Relaxed structures: P63/mmc Tc(0001) on Cmc21 Zn2PN3(100)

4 cells of Tc(0001) on 1 of Zn2PN3(100), with [1-100] along [001]; the film is strained by +3.9% and −0.5% in the plane and −0.9% along its normal. The learned potential PET-MAD placed the film on the substrate, for up to three pairs of terminations. DFT then relaxed up to 6 Å on each side of the interface, with the rest of the substrate held and the rest of the film rigid, and the same atoms of each slab alone.

The interface (N24P8Tc24Zn16), relaxed in r2SCAN+rVV10:
72
Lattice="4.9199 0 0 0 5.4378 0 0 0 43.2" pbc="T T F"
N 1.987 1.644 6.782
N 4.447 3.795 6.783
Zn 0.092 1.952 6.869
Zn 2.554 3.486 6.871
P 2.394 0.882 8.133
P 4.854 4.558 8.134
N 4.109 0.652 8.152
N 1.65 4.788 8.153
N 1.997 1.648 9.511
N 4.457 3.79 9.51
Zn 0.005 1.855 9.734
Zn 2.465 3.583 9.734
Zn 2.457 0.866 11.284
Zn 4.915 4.571 11.284
N 4.45 1.066 11.488
N 1.99 4.371 11.488
P 4.857 1.851 12.832
N 1.639 2.075 12.832
N 4.099 3.363 12.832
P 2.397 3.587 12.832
N 4.45 1.066 14.176
N 1.99 4.371 14.176
Zn 2.459 0.866 14.366
Zn 4.919 4.572 14.366
Zn 4.919 1.853 15.952
Zn 2.459 3.584 15.952
N 1.99 1.653 16.142
N 4.45 3.785 16.142
N 4.099 0.644 17.486
P 2.397 0.868 17.486
P 4.857 4.57 17.486
N 1.639 4.794 17.486
N 1.988 1.653 18.833
N 4.448 3.785 18.833
Zn 4.919 1.857 19.017
Zn 2.459 3.581 19.017
Zn 2.459 0.86 20.603
Zn 4.918 4.578 20.604
N 4.449 1.076 20.786
N 1.989 4.362 20.786
P 4.849 1.839 22.154
N 1.637 2.074 22.157
N 4.096 3.363 22.157
P 2.388 3.599 22.154
N 4.419 1.018 23.451
N 1.959 4.42 23.451
Zn 2.445 0.898 23.627
Zn 4.905 4.54 23.627
Tc 4.298 0.778 25.663
Tc 1.838 4.66 25.664
Tc 1.742 2.083 25.865
Tc 4.202 3.355 25.866
Tc 2.642 0.67 27.761
Tc 0.182 4.768 27.762
Tc 0.172 1.987 27.856
Tc 2.631 3.451 27.857
Tc 4.2 0.679 30.066
Tc 1.763 2.038 30.068
Tc 4.223 3.4 30.068
Tc 1.741 4.759 30.066
Tc 2.642 0.679 32.144
Tc 0.182 2.039 32.144
Tc 2.642 3.398 32.144
Tc 0.182 4.758 32.144
Tc 4.239 0.683 34.326
Tc 1.779 2.042 34.326
Tc 4.239 3.402 34.326
Tc 1.779 4.761 34.326
Tc 2.655 0.681 36.39
Tc 0.196 2.04 36.39
Tc 2.655 3.4 36.39
Tc 0.196 4.759 36.39

The strained slab of P63/mmc Tc(0001) alone (Tc24), relaxed in r2SCAN+rVV10:
24
Lattice="4.9199 0 0 0 5.4378 0 0 0 24" pbc="T T F"
Tc 4.317 0.681 6.701
Tc 1.857 2.04 6.701
Tc 4.317 3.4 6.701
Tc 1.857 4.759 6.701
Tc 2.705 0.68 8.705
Tc 0.245 2.04 8.705
Tc 2.705 3.399 8.705
Tc 0.245 4.759 8.705
Tc 4.246 0.68 10.987
Tc 1.786 2.039 10.987
Tc 4.246 3.399 10.987
Tc 1.786 4.758 10.987
Tc 2.678 0.679 13.066
Tc 0.218 2.039 13.066
Tc 2.678 3.398 13.066
Tc 0.218 4.758 13.066
Tc 4.275 0.683 15.248
Tc 1.815 2.042 15.248
Tc 4.275 3.402 15.248
Tc 1.815 4.761 15.248
Tc 2.691 0.681 17.312
Tc 0.231 2.041 17.312
Tc 2.691 3.4 17.312
Tc 0.231 4.759 17.312
